Relaxed surfaces of SiV2O4 (Fd-3m)

Miller indices refer to the conventional cell with roughly a = 8.2 Å. A slab's termination, or an adsorbate's site, needn't be the most stable one. Unless it was free, the lattice is the bulk crystal's, which may come from another functional.

A (100) slab (32 O, 8 Si and 16 V atoms), relaxed in r2SCAN+U with the first 25 atoms held:
56
Lattice="5.8211 0 0 0 5.8211 0 0 0 30.1138" pbc="T T F"
V 4.403 1.455 12.439
O 0.114 2.919 12.364
O 2.797 2.902 12.364
V 4.329 4.366 12.439
O 2.797 0.009 12.515
O 0.114 5.812 12.515
Si 1.455 0 13.471
O 1.464 1.341 14.428
O 1.446 4.48 14.428
V 0 2.873 14.503
V 2.911 2.948 14.503
O 4.357 1.341 14.579
O 4.375 4.48 14.579
Si 4.366 0 15.535
O 3.025 0.009 16.491
O 5.707 5.812 16.491
V 1.418 1.455 16.567
O 3.025 2.902 16.642
O 5.707 2.919 16.642
V 1.493 4.366 16.567
Si 4.366 2.911 17.599
V 0 0.037 18.631
O 4.357 1.569 18.555
O 4.375 4.252 18.555
V 2.911 5.784 18.631
Si 4.365 5.815 7.273
O 3.002 0.01 8.24
O 5.729 5.811 8.24
V 1.437 1.542 8.354
O 3.017 2.905 8.416
O 5.713 2.915 8.416
V 1.473 4.279 8.354
Si 4.365 2.91 9.335
O 4.356 1.561 10.309
O 4.375 4.26 10.309
V 5.82 0.037 10.377
O 1.446 4.254 10.45
V 2.911 5.785 10.377
O 1.464 1.568 10.45
Si 1.455 2.911 11.41
O 1.464 1.571 18.702
O 1.446 4.25 18.702
Si 1.456 2.91 19.652
O 0.11 2.917 20.609
O 2.801 2.904 20.608
V 4.407 1.432 20.69
V 4.325 4.389 20.69
O 2.795 0.015 20.787
O 0.117 5.806 20.787
Si 1.456 0 21.776
O 1.447 1.416 22.64
O 1.465 4.405 22.64
O 4.333 1.662 22.717
V 2.94 2.941 22.654
V 5.794 2.881 22.654
O 4.4 4.159 22.718

A (100) slab (32 O, 8 Si and 16 V atoms), relaxed in r2SCAN+U:
56
Lattice="5.8211 0 0 0 5.8211 0 0 0 31.0701" pbc="T T F"
O 3.126 2.941 7.314
O 5.69 2.96 7.373
V 1.508 3.794 7.455
Si 4.389 2.956 8.3
O 4.356 1.567 9.245
V 2.842 0.061 9.328
O 4.369 4.344 9.254
V 0.081 0.086 9.35
O 1.465 1.592 9.513
O 1.459 4.259 9.454
Si 1.456 2.916 10.43
V 4.392 1.479 11.396
O 2.809 2.942 11.369
O 0.096 2.963 11.362
V 4.327 4.407 11.396
O 0.106 0.018 11.469
O 2.782 0.029 11.451
Si 1.449 0.031 12.43
O 1.462 1.371 13.386
O 1.445 4.518 13.395
O 4.354 1.375 13.541
V 5.817 2.909 13.481
V 2.91 2.984 13.483
O 4.372 4.515 13.545
Si 4.363 0.035 14.5
O 3.022 0.045 15.456
O 5.705 0.027 15.454
V 1.416 1.49 15.535
V 1.491 4.401 15.539
O 3.023 2.938 15.621
O 5.706 2.955 15.619
Si 4.365 2.946 16.575
O 4.356 1.605 17.53
O 4.375 4.286 17.534
V 5.818 0.073 17.592
V 2.911 5.82 17.594
O 1.462 1.607 17.68
O 1.445 4.281 17.689
Si 1.458 2.941 18.645
O 0.126 2.938 19.624
O 2.801 2.928 19.606
O 0.098 0.031 19.706
O 2.811 0.051 19.713
V 4.401 1.496 19.679
V 4.336 4.389 19.678
Si 1.451 0.005 20.645
O 1.449 1.348 21.622
O 1.442 4.502 21.562
V 0.065 2.97 21.746
V 2.827 2.995 21.725
O 4.359 1.432 21.821
O 4.373 4.477 21.83
Si 4.34 0.045 22.775
V 1.401 0.882 23.62
O 3.04 0.047 23.703
O 5.603 0.03 23.761

A (111) slab (48 O, 12 Si and 24 V atoms), relaxed in r2SCAN+U:
84
Lattice="5.8211 0 0 0 10.101 0 0 0 28.8318" pbc="T T F"
V 0.723 3.412 7.638
V 2.248 5.912 7.63
V 4.73 9.457 7.622
O 2.3 2.656 8.421
O 3.697 4.908 8.406
O 5.308 7.718 8.43
O 0.663 9.918 8.448
O 4.992 2.612 8.451
O 2.162 7.647 8.477
O 0.832 5.067 8.692
O 3.506 0.111 8.754
Si 3.653 3.368 9.016
Si 0.842 8.414 9.074
V 0.752 1.595 9.57
V 3.787 6.769 9.564
Si 3.662 0.032 10.342
Si 0.83 5.06 10.334
O 3.668 3.381 10.668
O 0.815 8.422 10.719
O 0.793 3.486 10.813
O 2.19 5.854 10.822
O 5.297 5.859 10.817
O 3.725 8.548 10.831
O 2.307 0.807 10.885
O 5.04 0.794 10.86
V 5.131 2.571 12.014
V 3.755 5.059 12.045
V 2.261 7.614 12.034
V 0.801 0.005 12.084
V 2.232 2.527 12.085
V 5.159 7.571 12.092
O 3.696 1.573 13.302
O 2.134 4.308 13.274
O 5.277 4.289 13.299
O 0.803 6.63 13.297
O 2.349 9.332 13.309
O 5.023 9.335 13.304
O 0.761 1.703 13.376
O 3.704 6.74 13.385
Si 0.795 5.077 13.846
Si 3.686 0.021 13.856
V 3.659 3.393 14.432
V 0.749 8.439 14.446
Si 0.775 1.71 15.022
Si 3.706 6.755 15.032
O 3.672 0.028 15.502
O 0.793 5.092 15.493
O 0.786 0.158 15.576
O 2.113 2.497 15.574
O 5.26 2.5 15.569
O 3.714 5.203 15.581
O 2.366 7.543 15.579
O 5.045 7.524 15.604
V 3.711 1.727 16.794
V 5.171 4.218 16.843
V 2.249 4.261 16.786
V 0.844 6.774 16.832
V 5.143 9.306 16.793
V 2.22 9.261 16.864
O 2.13 0.937 18.017
O 5.218 0.924 17.993
O 0.815 3.284 18.047
O 2.386 5.973 18.061
O 5.1 5.979 18.055
O 3.703 8.346 18.065
O 3.726 3.411 18.159
O 0.757 8.451 18.21
Si 0.752 1.699 18.535
Si 3.74 6.772 18.544
V 3.662 0.136 19.308
V 0.876 5.063 19.314
Si 3.753 3.419 19.804
Si 0.742 8.464 19.861
O 0.596 1.619 20.124
O 3.741 6.765 20.186
O 3.573 1.915 20.43
O 2.398 4.116 20.448
O 5.072 4.185 20.402
O 2.081 9.222 20.427
O 0.786 6.925 20.472
O 5.21 9.176 20.457
V 5.158 5.922 21.249
V 3.632 8.42 21.24
V 1.818 2.378 21.256

A (310) slab (64 O, 16 Si and 32 V atoms, net moment 4 μB), relaxed in r2SCAN+U:
112
Lattice="8.2551 0 0 0 13.0163 0 0 0 25.0908" pbc="T T F"
O 2.993 11.135 7.216
O 0.012 12.345 7.445
V 1.922 12.504 7.578
O 6.437 1.64 7.981
Si 0.936 4.781 8.026
V 8.016 7.801 8.031
Si 7.304 11.101 7.975
O 2.277 1.343 8.077
V 0.11 1.378 8.095
O 6.069 7.849 8.066
O 1.816 8.011 8.111
V 2.261 9.741 8.505
O 0.044 9.891 8.536
O 0.099 3.442 8.632
O 4.176 3.146 8.778
V 6.144 3.235 8.798
O 4.191 9.608 8.856
O 6.272 11.672 9.147
O 2.078 5.159 9.178
V 4.109 11.608 9.175
Si 3.203 1.934 9.299
V 4.235 5.177 9.321
Si 5.192 8.413 9.268
O 6.311 5.154 9.452
O 1.99 11.754 9.451
O 4.135 0.685 9.852
V 6.267 0.655 9.885
O 4.225 7.192 9.871
O 0.149 0.583 10.027
O 8.184 7.019 9.976
V 2.08 7.198 9.961
O 2.216 2.517 10.493
O 6.167 9.047 10.484
V 0.081 2.653 10.611
Si 7.245 5.822 10.612
V 0.039 9.076 10.576
O 6.189 2.656 10.73
O 2.156 9.195 10.676
Si 1.056 12.373 10.655
V 2.122 4.527 11.197
O 8.249 4.664 11.227
V 6.211 11.073 11.234
O 0.09 11.164 11.195
O 4.25 4.459 11.292
O 4.082 10.987 11.278
O 6.308 6.442 11.813
O 2.025 12.971 11.833
Si 5.204 3.269 11.922
V 4.171 6.544 11.868
Si 3.128 9.777 11.874
V 4.175 12.988 11.901
O 6.314 0.05 11.987
O 2.038 6.526 11.998
O 4.256 2.058 12.498
V 6.239 8.443 12.491
O 4.091 8.578 12.478
O 8.219 1.835 12.613
V 2.111 1.97 12.6
O 0.128 8.355 12.592
O 6.166 3.887 13.092
O 2.186 10.363 13.104
Si 7.256 0.636 13.217
V 0.043 3.869 13.223
Si 1.076 7.144 13.169
V 0.047 10.441 13.189
O 2.18 3.971 13.278
O 6.153 10.459 13.258
O 0.123 5.954 13.798
O 8.209 12.442 13.812
O 4.122 5.749 13.864
V 6.249 5.886 13.894
O 4.217 12.265 13.896
V 2.083 12.356 13.857
O 6.284 1.218 14.414
O 2.062 7.757 14.361
Si 5.184 11.056 14.436
V 4.167 1.337 14.515
Si 3.118 4.591 14.479
V 4.209 7.761 14.48
O 2.039 1.366 14.607
O 6.343 7.897 14.598
V 6.208 3.215 15.13
O 4.057 3.394 15.115
O 4.276 9.83 15.064
O 0.098 3.221 15.22
O 0.008 9.728 15.239
V 2.14 9.758 15.206
O 2.183 5.259 15.639
O 6.117 11.675 15.64
Si 1.064 2 15.823
V 0.107 5.236 15.769
Si 7.331 8.479 15.792
O 6.206 5.254 15.913
O 2.144 11.758 15.944
V 8.237 11.822 15.916
O 0.063 0.805 16.235
V 2.016 7.178 16.293
O 0.048 7.267 16.313
O 4.227 6.971 16.459
O 4.172 0.522 16.555
V 6.389 0.672 16.586
O 5.943 2.402 16.979
O 1.941 2.564 17.024
V 4.238 9.035 16.996
O 6.404 9.07 17.014
V 3.888 2.612 17.06
Si 5.063 5.633 17.065
O 2.309 8.773 17.109
Si 3.176 12.328 17.115
V 6.05 10.925 17.513
O 4.139 11.084 17.646
O 7.12 12.295 17.875

A (311) slab (80 O, 20 Si and 40 V atoms, net moment 5 μB), relaxed in r2SCAN+U with the first 50 atoms held:
140
Lattice="10.101 0 0 -3.3918 11.154 0 0 0 26.9737" pbc="T T F"
Si 2.539 2.27 11.346
Si 0.843 7.847 11.346
O 0.985 1.801 11.623
O 5.912 1.884 11.593
O 5.116 4.449 11.586
O -0.711 7.378 11.623
O 4.216 7.461 11.593
O 3.421 10.026 11.586
O 0.076 4.58 11.773
O -1.62 10.157 11.773
V 7.594 0.729 12.245
V 5.898 6.306 12.245
O 3.326 2.506 12.774
O 1.63 8.083 12.774
O 2.407 5.264 12.916
O 0.711 10.841 12.916
O 8.366 2.613 12.976
O 7.581 5.199 12.977
O 6.67 8.19 12.976
O 5.885 10.776 12.977
Si 0.853 4.804 13.208
Si -0.843 10.381 13.208
V 0.04 1.534 13.503
V 5.048 1.482 13.535
V -1.656 7.111 13.503
V 3.352 7.059 13.535
V 4.221 4.316 13.55
V 2.525 9.893 13.55
Si 7.59 3.789 13.829
Si 5.894 9.366 13.829
O 1.762 0.39 14.069
O 6.035 3.32 14.106
O 0.861 3.403 14.076
O 0.066 5.967 14.069
O 4.339 8.897 14.106
O -0.835 8.98 14.076
O 6.823 0.522 14.256
O 5.127 6.099 14.256
V 2.544 2.248 14.728
V 0.848 7.825 14.728
O 8.376 4.025 15.257
O 6.681 9.602 15.257
O 9.154 1.206 15.399
O 7.458 6.783 15.399
O 4.226 1.141 15.46
O 3.316 4.132 15.459
O 2.531 6.718 15.46
O 1.62 9.709 15.459
Si 7.599 0.745 15.691
Si 5.903 6.322 15.691
V 4.202 8.804 7.538
O 7.61 2.159 8.017
O 2.026 5.081 7.992
O 6.69 5.155 8.001
O 5.838 7.731 7.976
O 0.206 10.637 8.005
O 4.918 10.66 8.005
O 2.414 2.288 8.114
O 0.677 7.74 8.111
Si 0.85 1.806 8.267
Si -0.866 7.271 8.26
V 8.05 3.945 8.462
V 6.688 9.642 8.537
V 4.203 1.267 8.611
V 3.325 3.946 8.644
V 2.458 6.853 8.582
V 1.609 9.54 8.552
Si 7.59 0.745 8.811
Si 5.9 6.315 8.812
O -0.044 3.008 9.037
O 6.02 0.266 9.088
O 0.847 0.355 9.104
O -0.917 5.767 9.051
O 4.326 5.823 9.089
O -1.686 8.481 9.092
O 5.019 3.071 9.338
O 3.38 8.602 9.358
V 0.856 4.796 9.744
V -0.851 10.352 9.738
O 8.369 0.971 10.281
O 6.654 6.564 10.282
O 7.424 3.734 10.387
O 5.755 9.319 10.417
O 3.319 1.092 10.504
O 2.541 3.696 10.507
O 1.646 6.677 10.509
O 0.86 9.26 10.493
Si 5.851 3.27 10.71
Si 4.208 8.862 10.751
V 5.1 0.018 11.007
V 9.248 2.8 11.034
V 8.381 5.526 11.038
V 3.413 5.6 11.019
V 6.698 11.117 11.043
V -2.533 8.37 11.06
V 0.003 2.994 16.04
V 5.084 3.045 15.978
V -0.825 5.837 16.045
V -1.683 8.577 16.045
V 3.392 8.632 15.979
V 0.876 0.261 16.057
Si 2.531 5.306 16.285
Si 0.854 10.888 16.318
O 6.801 1.906 16.548
O 5.103 7.481 16.546
O 0.986 4.835 16.609
O 5.881 4.92 16.552
O -0.708 10.414 16.611
O 4.219 10.496 16.556
O 1.794 2.067 16.736
O 0.113 7.611 16.736
V 7.576 3.773 17.227
V 5.939 9.358 17.25
O 3.358 5.559 17.695
O 1.685 11.138 17.688
O 4.163 2.728 17.923
O 2.466 8.329 17.924
O 0.026 0.038 18.011
O 9.28 2.678 17.991
O -1.689 5.62 17.988
O -2.468 8.292 18.007
Si 2.582 2.232 18.202
Si 0.868 7.884 18.202
V 5.955 1.666 18.437
V 3.332 10.199 18.415
V 0.105 4.564 18.484
V 5.098 4.573 18.471
V 4.296 7.337 18.483
V -1.378 10.204 18.56
Si 9.25 1.212 18.822
Si 7.573 6.825 18.817
O 7.672 0.75 18.985
O 2.562 0.864 19.018
O 1.861 3.469 19.032
O 6.512 3.454 18.974
O 6.013 6.354 18.96
O 0.956 6.451 19.025
O 0.105 9.018 19.022
O 4.814 9.077 18.959
V 2.448 5.272 19.466

A (100) slab (64 O, 16 Si and 32 V atoms), relaxed in r2SCAN+U:
112
Lattice="5.8211 0 0 0 11.6422 0 0 0 31.0701" pbc="T T F"
O 3.12 3.709 7.362
O 5.683 3.722 7.417
O 3.12 9.53 7.362
O 5.683 9.543 7.417
V 1.5 4.559 7.501
V 1.5 10.38 7.501
Si 4.383 3.722 8.347
Si 4.383 9.543 8.347
O 4.353 2.333 9.292
O 4.366 5.11 9.3
O 4.353 8.154 9.292
O 4.366 10.931 9.3
V 2.84 0.826 9.375
V 0.079 0.852 9.396
V 2.84 6.648 9.375
V 0.079 6.673 9.396
O 1.456 5.025 9.499
O 1.456 10.846 9.499
O 1.463 2.358 9.559
O 1.463 8.179 9.559
Si 1.453 3.682 10.476
Si 1.453 9.503 10.476
V 4.39 2.245 11.443
O 0.093 3.729 11.408
O 2.806 3.708 11.415
V 4.324 5.173 11.442
V 4.39 8.066 11.443
O 0.093 9.55 11.408
O 2.806 9.529 11.415
V 4.324 10.994 11.442
O 0.104 0.784 11.515
O 2.779 0.795 11.497
O 0.104 6.605 11.515
O 2.779 6.616 11.497
Si 1.446 0.797 12.476
Si 1.446 6.619 12.476
O 1.459 2.138 13.432
O 1.442 5.285 13.441
O 1.459 7.959 13.432
O 1.442 11.106 13.441
V 5.814 3.676 13.527
V 2.907 3.751 13.529
V 5.814 9.497 13.527
V 2.907 9.572 13.529
O 4.351 2.142 13.587
O 4.369 5.282 13.591
O 4.351 7.963 13.587
O 4.369 11.104 13.591
Si 4.36 0.802 14.546
Si 4.36 6.623 14.546
O 3.019 0.812 15.503
O 5.702 0.794 15.501
O 3.019 6.633 15.503
O 5.702 6.615 15.501
V 1.412 2.258 15.582
V 1.488 5.168 15.586
V 1.412 8.079 15.582
V 1.488 10.989 15.586
O 3.02 3.705 15.667
O 5.702 3.723 15.665
O 3.02 9.526 15.667
O 5.702 9.544 15.665
Si 4.362 3.713 16.622
Si 4.362 9.534 16.622
V 2.907 0.765 17.64
V 5.814 0.84 17.638
O 4.353 2.372 17.577
O 4.371 5.053 17.58
V 2.907 6.586 17.64
V 5.814 6.661 17.638
O 4.353 8.193 17.577
O 4.371 10.874 17.58
O 1.459 2.374 17.726
O 1.441 5.048 17.735
O 1.459 8.195 17.726
O 1.441 10.869 17.735
Si 1.455 3.708 18.692
Si 1.455 9.529 18.692
V 4.397 2.263 19.726
O 0.122 3.706 19.671
O 2.797 3.695 19.652
V 4.332 5.155 19.725
V 4.397 8.084 19.726
O 0.122 9.527 19.671
O 2.797 9.516 19.652
V 4.332 10.977 19.725
O 0.094 0.798 19.752
O 2.807 0.818 19.759
O 0.094 6.619 19.752
O 2.807 6.639 19.759
Si 1.448 0.772 20.692
Si 1.448 6.593 20.692
O 1.438 5.269 21.608
O 1.438 11.09 21.608
O 1.444 2.114 21.668
O 1.444 7.935 21.668
V 0.061 3.737 21.792
V 2.822 3.762 21.771
V 0.061 9.558 21.792
V 2.822 9.583 21.771
O 4.355 2.199 21.868
O 4.368 5.243 21.875
O 4.355 8.02 21.868
O 4.368 11.064 21.875
Si 4.338 0.811 22.821
Si 4.338 6.632 22.821
V 1.401 1.648 23.667
V 1.401 7.469 23.667
O 3.04 0.812 23.752
O 5.602 0.797 23.804
O 3.04 6.633 23.752
O 5.602 6.618 23.804
